Relaxed surfaces of PuBi2 (Cmcm)

Miller indices refer to the conventional cell with roughly a = 4.6 Å, b = 16.9 Å, c = 4.7 Å. A slab's termination, or an adsorbate's site, needn't be the most stable one. Unless it was free, the lattice is the bulk crystal's, which may come from another functional.

A (021) slab (24 Bi and 12 Pu atoms), relaxed in r2SCAN+rVV10:
36
Lattice="9.069 0 0 -2.2756 9.684 0 0 0 26.4587" pbc="T T F"
Bi -0.01 6.517 7.863
Bi 4.525 6.517 7.863
Bi 2.228 1.1 8.133
Bi 6.763 1.1 8.133
Pu 2.261 4.401 9.058
Pu 6.796 4.401 9.058
Pu 2.252 8.43 9.4
Pu 6.786 8.43 9.4
Bi -0.013 2.045 10.043
Bi 4.522 2.045 10.043
Bi -0.004 5.917 10.832
Bi 4.53 5.917 10.832
Bi -0.016 9.084 11.674
Bi 4.519 9.084 11.674
Bi 2.245 3.215 12.253
Bi 6.779 3.215 12.253
Pu 2.267 6.565 13.068
Pu 6.802 6.565 13.068
Pu -0.008 0.948 13.391
Pu 4.526 0.948 13.391
Bi 0.014 4.298 14.206
Bi 4.549 4.298 14.206
Bi -0.001 8.114 14.785
Bi 4.534 8.113 14.785
Bi 2.263 1.597 15.627
Bi 6.798 1.597 15.627
Bi 2.272 5.469 16.416
Bi 6.806 5.469 16.416
Pu 2.266 8.767 17.059
Pu 6.801 8.767 17.059
Pu -0.003 3.113 17.401
Pu 4.532 3.113 17.401
Bi 0.031 6.413 18.326
Bi 4.565 6.413 18.326
Bi 2.269 0.997 18.596
Bi 6.803 0.997 18.596

A (001) slab (24 Bi and 12 Pu atoms), relaxed in r2SCAN+rVV10:
36
Lattice="8.8283 0 0 2.3376 8.7625 0 0 0 26.7017" pbc="T T F"
Bi 1.286 2.005 7.641
Bi 5.285 3.27 7.594
Bi 2.454 6.386 7.641
Bi 6.454 7.652 7.593
Pu 7.157 0.44 7.781
Pu 8.325 4.822 7.781
Bi 4.68 1.103 9.823
Pu 2.81 3.947 9.819
Bi 5.849 5.485 9.823
Pu 3.978 8.328 9.82
Bi 8.209 2.502 9.979
Bi 9.378 6.883 9.979
Bi 1.701 1.9 12.192
Bi 5.277 3.28 12.21
Bi 2.87 6.281 12.192
Bi 6.446 7.661 12.21
Pu 7.162 0.433 12.259
Pu 8.331 4.815 12.259
Pu 2.835 3.948 14.443
Pu 4.003 8.329 14.443
Bi 4.72 1.102 14.492
Bi 8.296 2.481 14.51
Bi 5.889 5.483 14.492
Bi 9.465 6.862 14.51
Bi 1.788 1.88 16.723
Bi 2.957 6.261 16.723
Pu 7.188 0.434 16.882
Bi 5.317 3.278 16.879
Pu 8.356 4.816 16.883
Bi 6.486 7.66 16.879
Pu 2.84 3.94 18.921
Pu 4.009 8.322 18.921
Bi 4.712 1.11 19.109
Bi 8.711 2.377 19.061
Bi 5.881 5.492 19.108
Bi 9.88 6.757 19.061

A (131) slab (32 Bi and 16 Pu atoms, net moment 21.8 μB), relaxed in r2SCAN+rVV10:
48
Lattice="10.9046 0 0 5.2548 11.5932 0 0 0 23.9326" pbc="T T F"
Bi 8.789 3.416 7.445
Bi 5.986 9.212 7.441
Bi 2.246 0.296 7.744
Bi 6.225 0.408 7.699
Bi 4.67 3.324 7.677
Bi 3.374 6.197 7.712
Bi 12.769 9.129 7.683
Pu 12.23 3.448 7.838
Bi 10.283 6.099 7.784
Pu 9.422 9.263 7.856
Pu 9.618 0.218 8.027
Pu 6.762 6.003 8.017
Pu 4.155 1.238 10.389
Pu 12.224 7.035 10.412
Bi 7.526 1.102 10.521
Bi 0.588 1.223 10.462
Bi 4.688 6.89 10.52
Bi 8.63 6.991 10.455
Bi 14.191 9.79 10.546
Bi 6.118 3.989 10.557
Pu 6.691 9.672 10.645
Pu 9.526 3.87 10.653
Bi 2.401 3.985 10.734
Bi 10.463 9.784 10.757
Bi 11.346 4.721 13.175
Bi 8.504 10.519 13.199
Pu 4.213 4.833 13.287
Pu 12.283 10.635 13.279
Bi 9.028 1.809 13.411
Bi 7.618 4.714 13.387
Bi 6.216 7.615 13.412
Bi 4.787 10.515 13.375
Pu 1.495 1.674 13.543
Bi 5.062 1.688 13.471
Pu 9.585 7.47 13.52
Bi 13.179 7.513 13.478
Pu 6.936 2.694 15.905
Pu 4.143 8.501 15.916
Pu 12.387 5.241 16.076
Bi 11.526 8.406 16.148
Pu 9.579 11.057 16.095
Bi 10.329 2.504 16.233
Bi 3.404 2.615 16.189
Bi 9.041 5.376 16.25
Bi 7.531 8.307 16.221
Bi 6.235 11.18 16.255
Bi 4.919 5.292 16.492
Bi 13.02 11.088 16.488
